Relaxed structures: In0.625Ga0.375As/In0.125Al0.75Ga0.125As0.875P0.125 on InP(001)

Each layer is strained to the substrate's lattice, and an alloy is one quasirandom cell.

Bulk In0.125Al0.75Ga0.125As0.875P0.125, strained in its (001) plane (12 Al, 14 As, 2 Ga, 2 In and 2 P atoms), relaxed in r2SCAN+rVV10:
32
Lattice="8.3226 0 0 0 8.3226 0 0 0 10.9736" pbc="T T T"
Al 8.317 8.306 0.649
Ga 4.179 4.17 0.675
In 8.304 4.179 0.661
Al 4.171 8.312 0.663
As 2.076 8.23 1.984
As 6.251 0.009 2.07
As 2.17 4.251 2.074
As 6.155 4.155 2.159
In 2.055 2.059 3.487
Al 6.271 2.074 3.506
Al 2.094 6.261 3.459
Al 6.23 6.253 3.468
As 0.007 6.234 4.822
As 4.154 6.247 4.843
As 4.252 2.082 4.919
P 8.232 2.089 4.898
Al 8.305 0.034 6.16
Al 0.026 4.128 6.197
Al 4.129 4.173 6.235
Al 4.171 8.315 6.196
As 2.082 0.006 7.504
P 2.071 4.151 7.525
As 6.235 8.318 7.534
As 6.248 4.165 7.55
Al 2.09 6.206 8.838
Ga 2.096 2.108 8.858
Al 6.228 2.073 8.89
Al 6.235 6.249 8.879
As 0.006 1.994 10.197
As 4.166 6.235 10.243
As 0.002 6.333 10.161
As 4.157 2.086 10.275

A superlattice of the two layers (17 Al, 45 As, 10 Ga, 21 In and 3 P atoms), relaxed in r2SCAN:
96
Lattice="8.3226 0 0 0 8.3226 0 0 0 34.3636" pbc="T T T"
In 8.303 0.014 0.725
In 8.308 4.142 0.716
Ga 4.173 4.177 0.724
In 4.168 8.301 0.824
As 2.184 4.156 2.166
As 6.135 4.18 2.177
As 2.047 0.006 2.32
As 6.266 8.312 2.334
In 2.12 2.128 3.828
In 6.204 2.132 3.79
In 2.109 6.195 3.816
In 6.216 6.195 3.818
As 8.301 2.195 5.325
As 8.312 6.132 5.34
As 4.186 2.081 5.436
As 4.176 6.244 5.432
Ga 4.199 0 6.789
In 8.28 0.006 6.774
Ga 4.189 4.164 6.77
Ga 8.28 4.16 6.766
As 2.073 4.162 8.027
As 2.184 0.001 8.147
As 6.234 4.164 8.193
As 6.133 0.001 8.313
In 2.112 2.127 9.629
Ga 6.202 2.125 9.626
In 2.111 6.198 9.633
Ga 6.203 6.201 9.629
As 8.221 2.088 11.014
As 8.22 6.237 11.02
As 4.257 2.208 11.123
As 4.259 6.119 11.13
In 4.197 0.006 12.533
In 8.281 0.004 12.577
Ga 4.214 4.159 12.612
In 8.296 4.16 12.594
As 2.188 4.161 14.024
As 2.102 0.003 14.064
As 6.216 0.015 14.141
As 6.156 4.149 14.1
In 2.132 2.085 15.632
In 2.14 6.24 15.629
In 6.198 6.238 15.646
In 6.203 2.087 15.694
As 0.002 6.332 17.123
As 0.021 1.994 17.169
As 4.151 2.083 17.308
As 4.178 6.242 17.285
Ga 4.181 4.169 18.639
In 8.311 4.181 18.59
Al 4.184 8.315 18.635
Al 8.31 8.303 18.566
As 2.067 8.225 19.908
As 6.267 0.008 20.011
As 2.165 4.253 20.012
As 6.169 4.155 20.092
In 2.053 2.052 21.402
Al 6.28 2.073 21.428
Al 2.091 6.264 21.383
Al 6.239 6.252 21.391
As 0.01 6.233 22.734
As 4.158 6.247 22.747
As 4.253 2.081 22.82
P 8.236 2.089 22.809
Al 8.307 0.034 24.054
Al 0.028 4.127 24.091
Al 4.13 4.172 24.125
Al 4.173 8.315 24.087
As 2.083 0.004 25.379
P 2.071 4.151 25.401
As 6.251 4.163 25.429
As 6.237 8.318 25.411
Ga 2.093 2.108 26.718
Al 2.087 6.206 26.699
Al 6.239 6.249 26.741
Al 6.232 2.07 26.754
As 0.003 6.337 28.017
As 0.008 1.988 28.054
As 4.155 2.085 28.114
As 4.164 6.235 28.08
Ga 4.177 4.169 29.469
In 8.301 4.178 29.475
Al 4.165 8.311 29.456
Al 8.32 8.305 29.479
As 2.095 8.229 30.794
As 6.227 0.008 30.86
As 2.177 4.247 30.863
As 6.143 4.152 30.948
Al 2.118 6.248 32.244
Al 6.207 6.252 32.24
In 2.076 2.066 32.282
Al 6.247 2.07 32.281
As 0.002 6.242 33.51
P 8.217 2.074 33.6
As 4.161 6.184 33.638
As 4.26 2.138 33.725
